Relaxed surfaces of Mn5B6 (Cmmm)

Miller indices refer to the conventional cell with roughly a = 2.9 Å, b = 20.3 Å, c = 3.0 Å. A slab's termination, or an adsorbate's site, needn't be the most stable one. Unless it was free, the lattice is the bulk crystal's, which may come from another functional.

A (131) slab (36 B and 30 Mn atoms, net moment 70.4 μB), relaxed in r2SCAN:
66
Lattice="4.1956 0 0 -1.0975 10.7401 0 0 0 25.243" pbc="T T F"
B 0.951 3.975 7.201
Mn 2.999 4.457 7.273
B -0.12 7.875 7.336
B -0.079 1.006 7.384
Mn 1.951 8.405 7.393
Mn 1.978 1.893 7.602
B -0.101 2.662 7.658
B 3.019 6.566 7.837
Mn 0.914 6 7.855
Mn -0.165 9.961 7.938
B 1.935 10.56 7.903
B 3.088 3.254 9.111
B 2.039 0.406 9.317
Mn 0.958 3.834 9.323
B 2.007 7.231 9.256
Mn -0.101 7.807 9.452
Mn -0.058 1.222 9.623
Mn 3.059 5.378 9.789
B 2.038 2.044 9.857
Mn 2.001 9.37 9.905
B 0.964 5.944 9.969
B -0.09 9.917 10.072
B 1.009 2.662 11.153
Mn 3.099 3.224 11.323
B -0.067 6.633 11.273
Mn 2.031 7.209 11.443
B 3.066 10.535 11.365
Mn 2.068 0.613 11.622
Mn 0.999 4.765 11.795
B -0.033 1.433 11.867
Mn -0.07 8.75 11.912
B 3.098 5.332 11.968
B 2.031 9.3 12.087
B 3.132 2.055 13.156
Mn 1.037 2.604 13.331
B 2.066 6.022 13.275
Mn -0.032 6.589 13.448
B 1.001 9.921 13.376
Mn 4.193 0.001 13.621
Mn 3.133 4.146 13.8
B 2.097 0.82 13.878
Mn 2.064 8.131 13.92
B 1.035 4.722 13.97
B -0.041 8.693 14.09
B 1.058 1.438 15.171
Mn 3.162 1.985 15.338
B 0.004 5.41 15.274
B 3.126 9.311 15.386
Mn 2.104 5.977 15.454
Mn 1.026 10.133 15.62
Mn 1.068 3.547 15.791
B 0.027 0.209 15.926
Mn 0.01 7.52 15.92
B 3.157 4.124 15.987
B 2.076 8.1 16.132
B 3.229 0.795 17.34
Mn 1.133 1.394 17.305
B 2.145 4.788 17.406
Mn 0.054 5.354 17.388
B 1.069 8.693 17.585
Mn 3.185 9.462 17.641
Mn 3.212 2.95 17.85
B 1.088 3.479 17.907
B 1.047 10.348 17.859
Mn 2.164 6.898 17.97
B 0.017 7.379 18.042

A (111) slab (30 B and 25 Mn atoms, net moment 60 μB), relaxed in r2SCAN:
55
Lattice="4.1956 0 0 1.0327 10.3223 0 0 0 24.3423" pbc="T T F"
B 1.037 2.176 7.2
Mn 3.078 2.722 7.206
Mn 0.995 4.331 7.374
B 3.122 4.883 7.501
B 4.16 1.026 7.928
B 1.004 9.683 7.943
Mn 2.044 0.258 7.987
B 2.056 5.876 8.477
Mn 4.146 6.38 8.673
B 4.139 8.59 8.693
Mn 2.025 8.034 8.765
B 3.158 1.892 9.227
Mn 1.028 2.495 9.327
Mn 3.137 4.096 9.496
B 1.045 4.7 9.52
B 3.135 9.462 9.941
Mn 0.006 0.002 10.099
B 2.106 0.844 10.177
B 4.198 5.618 10.667
Mn 2.093 6.215 10.701
Mn 4.189 7.825 10.839
B 2.096 8.406 10.913
B 1.077 1.703 11.338
Mn 3.165 2.281 11.405
Mn 1.068 3.885 11.555
B 3.163 4.481 11.607
B 1.062 9.259 12.071
Mn 3.163 10.109 12.171
B 4.231 0.637 12.271
B 2.13 5.415 12.736
Mn 4.225 6.011 12.787
Mn 2.128 7.615 12.937
B 4.216 8.193 13.004
B 3.197 1.49 13.43
Mn 1.104 2.071 13.503
Mn 3.201 3.681 13.642
B 1.095 4.278 13.675
B 3.188 9.052 14.166
Mn 1.091 9.894 14.243
B 2.159 0.434 14.402
B 4.248 5.196 14.822
Mn 2.156 5.8 14.847
Mn 4.265 7.401 15.015
B 2.135 8.004 15.116
B 1.154 1.306 15.65
Mn 3.268 1.862 15.578
Mn 1.147 3.516 15.669
B 3.237 4.02 15.865
B 0.094 0.213 16.399
B 1.133 8.87 16.414
Mn 3.249 9.638 16.356
B 2.171 5.013 16.842
Mn 4.298 5.565 16.968
Mn 2.215 7.174 17.136
B 4.256 7.72 17.142

A (101) slab (60 B and 50 Mn atoms, net moment 120.9 μB), relaxed in r2SCAN:
110
Lattice="4.1956 0 0 0 20.5378 0 0 0 23.719" pbc="T T F"
Mn 2.088 6.216 7.141
Mn 4.167 7.837 7.129
Mn 4.167 12.701 7.129
Mn 2.088 14.322 7.141
Mn 4.151 0 7.171
B 2.096 0.822 7.171
B 0.017 5.655 7.211
B 2.123 8.382 7.178
B 2.123 12.155 7.178
B 0.017 14.883 7.211
B 2.096 19.716 7.171
B 1.04 1.848 8.041
B 1.04 18.69 8.041
B 3.151 4.57 8.092
B 1.055 9.415 8.058
Mn 3.149 10.269 8.101
B 1.055 11.123 8.058
B 3.151 15.967 8.092
Mn 3.118 2.399 8.181
Mn 1.043 4.049 8.235
Mn 1.043 16.489 8.235
Mn 3.118 18.139 8.181
B 0.041 0.863 9.227
B 2.139 5.641 9.242
B 0.057 8.46 9.225
B 0.057 12.078 9.225
B 2.139 14.897 9.242
B 0.041 19.675 9.227
Mn 2.138 0 9.289
Mn 0.037 6.24 9.273
Mn 2.13 7.857 9.254
Mn 2.13 12.68 9.254
Mn 0.037 14.298 9.273
Mn 1.102 10.269 10.237
B 3.198 1.822 10.288
Mn 1.097 2.403 10.27
Mn 3.191 4.018 10.275
B 1.1 4.614 10.297
B 3.196 9.415 10.258
B 3.196 11.123 10.258
B 1.1 15.923 10.297
Mn 3.191 16.519 10.275
Mn 1.097 18.135 10.27
B 3.198 18.716 10.288
B 0.064 5.655 11.342
Mn 2.166 6.252 11.347
Mn 0.061 7.866 11.34
B 2.168 8.448 11.331
B 2.168 12.09 11.331
Mn 0.061 12.672 11.34
Mn 2.166 14.286 11.347
B 0.064 14.883 11.342
Mn 0.061 0 11.364
B 2.16 0.855 11.35
B 2.16 19.683 11.35
B 1.125 1.821 12.388
Mn 3.231 2.403 12.379
Mn 1.127 4.017 12.372
B 3.229 4.614 12.377
B 1.132 9.414 12.369
Mn 3.231 10.269 12.355
B 1.132 11.124 12.369
B 3.229 15.924 12.377
Mn 1.127 16.521 12.372
Mn 3.231 18.135 12.379
B 1.125 18.717 12.388
B 2.193 5.654 13.421
Mn 0.102 6.25 13.444
Mn 2.195 7.866 13.449
B 0.095 8.447 13.431
B 0.095 12.091 13.431
Mn 2.195 12.672 13.449
Mn 0.102 14.287 13.444
B 2.193 14.883 13.421
Mn 2.19 0 13.482
B 0.096 0.854 13.461
B 0.096 19.684 13.461
Mn 3.256 4.029 14.446
Mn 1.155 10.269 14.43
Mn 3.256 16.509 14.446
B 3.236 1.809 14.494
Mn 1.163 2.411 14.465
B 1.153 4.628 14.477
B 3.251 9.406 14.492
B 3.251 11.132 14.492
B 1.153 15.91 14.477
Mn 1.163 18.126 14.465
B 3.236 18.729 14.494
Mn 2.25 6.22 15.484
Mn 0.174 7.87 15.538
Mn 0.174 12.668 15.538
Mn 2.25 14.318 15.484
Mn 0.144 0 15.618
B 0.142 5.699 15.627
B 0.142 14.839 15.627
B 2.237 0.854 15.661
B 2.253 8.421 15.678
B 2.253 12.117 15.678
B 2.237 19.684 15.661
B 1.169 1.886 16.541
B 3.276 4.614 16.508
B 1.196 9.447 16.548
Mn 3.337 10.269 16.548
B 1.196 11.091 16.548
B 3.276 15.924 16.508
B 1.169 18.651 16.541
Mn 3.322 2.432 16.59
Mn 1.205 4.053 16.578
Mn 1.205 16.485 16.578
Mn 3.322 18.106 16.59

A (151) slab (36 B and 30 Mn atoms, net moment 72 μB), relaxed in r2SCAN with the first 24 atoms held:
66
Lattice="4.1956 0 0 0.9679 11.5303 0 0 0 25.1768" pbc="T T F"
B 0.968 6.498 10.565
B 4.163 0.19 10.876
Mn 2.001 9.863 11.105
B 1 3.058 11.163
Mn 2.065 0.954 11.266
Mn 3.098 3.576 11.428
B 4.098 10.381 11.37
B 4.163 1.718 11.657
B 4.131 6.941 11.968
Mn 1 5.011 12.16
Mn 2.033 7.473 12.24
B 3.098 5.544 12.433
B 3.066 10.766 12.744
B 3.13 2.104 13.031
Mn 4.131 8.909 12.973
Mn 0 0 13.134
B 2.033 9.427 13.238
Mn 1.033 2.622 13.296
B 2.098 0.764 13.525
B 2.065 5.987 13.836
Mn 3.13 4.057 14.029
Mn 4.163 6.519 14.108
B 1.033 4.59 14.301
B 1 9.812 14.612
B 4.105 2.145 7.167
Mn 0.944 0.295 7.332
B 0.96 5.063 7.505
B 3.077 0.929 7.63
Mn 1.985 2.952 7.569
B 4.097 3.708 7.731
Mn 3.005 5.518 7.662
B 4.103 8.828 8.299
Mn 0.923 6.912 8.508
Mn 1.967 9.332 8.513
B 3.029 7.473 8.579
B 2.034 1.175 9.004
Mn 4.067 10.819 9.119
B 3.087 4.018 9.272
Mn 4.132 1.938 9.429
B 1.972 11.334 9.468
Mn 0.959 4.544 9.572
B 2.032 2.695 9.798
B 2.015 7.883 10.103
Mn 3.064 5.972 10.299
Mn 4.099 8.414 10.388
Mn 2.07 7.956 14.839
B 1.061 1.131 14.891
Mn 3.091 10.578 14.985
Mn 3.17 1.637 15.146
B 4.139 8.498 15.132
B 0.997 11.322 15.419
B 4.204 5.041 15.733
Mn 1.071 3.068 15.851
B 3.169 3.604 16.15
Mn 2.096 5.548 16.096
Mn 4.217 7.036 16.686
B 3.131 8.836 16.689
B 3.238 0.123 16.91
B 2.06 7.489 16.924
Mn 1.05 9.589 16.863
Mn 1.138 0.699 16.965
B 3.109 10.412 17.232
B 2.141 3.927 17.568
Mn 3.23 2.108 17.786
B 1.108 2.6 17.944
Mn 4.269 4.558 17.864
